Relaxed surfaces of Cu2SiO3 (P63/m)

Miller indices refer to the conventional cell with roughly a = 7.2 Å, c = 10.5 Å. A slab's termination, or an adsorbate's site, needn't be the most stable one. Unless it was free, the lattice is the bulk crystal's, which may come from another functional.

A (21-30) slab (60 Cu, 90 O and 30 Si atoms), relaxed in r2SCAN:
180
Lattice="10.6963 0 0 0 18.7947 0 0 0 28.6797" pbc="T T F"
O 1.314 17.823 7.104
O 4.034 17.823 7.104
Cu 0.011 16.526 7.486
Cu 5.337 16.526 7.486
Cu 0.004 0.156 7.835
Cu 5.344 0.156 7.835
Si 2.674 17.694 7.989
O 6.673 15.353 8.067
O 9.372 15.353 8.067
O 8.022 17.665 8.198
Si 8.022 16.075 8.624
O 6.67 1.117 8.744
O 9.375 1.117 8.744
O 2.674 16.246 8.765
O 2.674 0.068 9.146
Si 8.022 0.265 9.066
O 1.318 11.116 9.382
O 4.03 11.116 9.382
Cu 5.383 14.932 9.38
Cu 10.662 14.932 9.38
Cu 0.006 9.837 9.779
Cu 5.342 9.837 9.779
Cu 5.376 1.128 10.11
Cu 10.668 1.128 10.11
Cu 0.026 12.301 10.056
Cu 5.322 12.301 10.056
O 6.669 8.647 10.35
O 9.376 8.647 10.35
Si 2.674 10.978 10.274
Si 2.674 15.827 10.347
O 8.022 16.038 10.264
O 8.022 10.949 10.473
O 8.022 18.63 10.648
O 1.327 14.979 10.691
O 4.022 14.979 10.691
Si 2.674 0.011 10.782
Si 8.022 9.36 10.906
O 2.674 9.526 11.042
O 6.671 13.191 11.015
O 9.373 13.191 11.015
O 2.674 17.225 11.2
Si 8.022 12.338 11.341
O 1.325 0.725 11.355
O 4.023 0.725 11.355
O 2.674 12.13 11.44
Si 8.022 17.19 11.422
O 1.326 4.403 11.717
O 4.023 4.403 11.717
Cu 5.382 8.22 11.662
Cu 10.662 8.22 11.662
Cu 0.01 15.852 11.743
Cu 5.339 15.852 11.743
Cu 0.026 3.077 12.022
Cu 5.322 3.077 12.022
Cu 0.003 18.389 12.121
Cu 5.345 18.389 12.121
O 6.676 17.055 12.33
O 9.369 17.055 12.33
Cu 0.015 5.561 12.389
Cu 5.333 5.561 12.389
Cu 5.353 13.299 12.389
Cu 10.692 13.299 12.389
O 8.022 9.329 12.546
Si 2.674 4.272 12.622
Si 2.674 9.109 12.627
O 6.671 1.947 12.696
O 9.373 1.947 12.696
O 8.022 4.242 12.811
O 8.022 11.922 12.923
O 1.326 8.261 12.971
O 4.022 8.261 12.971
Si 2.674 12.085 13.074
Si 8.022 2.663 13.258
O 6.671 6.477 13.338
O 9.374 6.477 13.338
O 2.674 2.839 13.419
O 2.674 10.502 13.487
O 1.329 12.803 13.647
O 4.019 12.803 13.647
Si 8.022 5.632 13.679
Si 8.022 10.483 13.701
O 2.674 5.426 13.787
Cu 5.353 1.453 13.98
Cu 10.691 1.453 13.98
Cu 0.013 9.148 14.021
Cu 5.335 9.148 14.021
O 1.327 16.497 14.073
O 4.021 16.497 14.073
Cu 0.007 15.157 14.291
Cu 5.341 15.157 14.291
Cu 5.355 11.693 14.389
Cu 10.689 11.693 14.389
O 6.675 10.353 14.607
O 9.37 10.353 14.607
Cu 0.005 6.602 14.7
Cu 5.343 6.602 14.7
Cu 5.361 17.701 14.659
Cu 10.684 17.701 14.659
O 8.022 2.629 14.893
Si 2.674 2.423 15
O 6.677 14.046 15.033
O 9.368 14.046 15.033
Si 2.674 16.367 14.979
O 8.022 16.347 15.193
O 1.323 1.578 15.342
O 4.026 1.578 15.342
O 8.022 5.216 15.26
Si 2.674 5.391 15.422
Si 8.022 14.764 15.606
O 6.674 18.588 15.709
O 9.371 18.588 15.709
O 2.674 14.928 15.757
O 2.674 3.813 15.868
O 1.323 6.108 15.984
O 4.025 6.108 15.984
Si 8.022 3.783 16.058
O 2.674 17.521 16.134
Si 8.022 17.741 16.052
Cu 5.363 2.494 16.291
Cu 10.681 2.494 16.291
O 1.328 9.794 16.349
O 4.021 9.794 16.349
Cu 0.005 13.551 16.291
Cu 5.344 13.551 16.291
Cu 5.351 8.46 16.559
Cu 10.694 8.46 16.559
Cu 5.374 4.977 16.657
Cu 10.671 4.977 16.657
Cu 5.358 10.998 16.936
Cu 10.687 10.998 16.936
O 6.674 3.652 16.962
O 9.371 3.652 16.962
Cu 0.034 18.63 17.018
Cu 5.314 18.63 17.018
O 8.022 14.719 17.24
O 6.673 7.329 17.325
O 9.371 7.329 17.325
Si 2.674 9.66 17.257
Si 2.674 14.511 17.338
O 8.022 9.624 17.48
O 8.022 17.324 17.637
O 1.323 13.659 17.664
O 4.025 13.659 17.664
Si 2.674 17.49 17.774
Si 8.022 8.043 17.898
O 2.674 8.22 18.032
O 6.675 11.871 17.989
O 9.37 11.871 17.989
O 2.674 15.901 18.207
Si 8.022 11.023 18.332
O 1.32 18.202 18.33
O 4.028 18.202 18.33
O 2.674 10.811 18.415
Si 8.022 15.871 18.405
Cu 0.028 6.927 18.57
Cu 5.32 6.927 18.57
Cu 5.374 14.549 18.623
Cu 10.67 14.549 18.623
Cu 5.354 17.013 18.901
Cu 10.69 17.013 18.901
Cu 0.035 11.917 19.299
Cu 5.314 11.917 19.299
O 6.666 15.734 19.298
O 9.378 15.734 19.298
O 8.022 7.987 19.534
Si 2.674 7.79 19.613
O 1.322 6.938 19.936
O 4.027 6.938 19.936
O 8.022 10.604 19.915
Si 2.674 10.775 20.056
O 2.674 9.185 20.482
O 1.324 11.496 20.613
O 4.024 11.496 20.613
Si 8.022 9.156 20.69
Cu 5.352 7.899 20.844
Cu 10.692 7.899 20.844
Cu 5.359 10.324 21.193
Cu 10.686 10.324 21.193
O 6.662 9.027 21.576
O 9.382 9.027 21.576
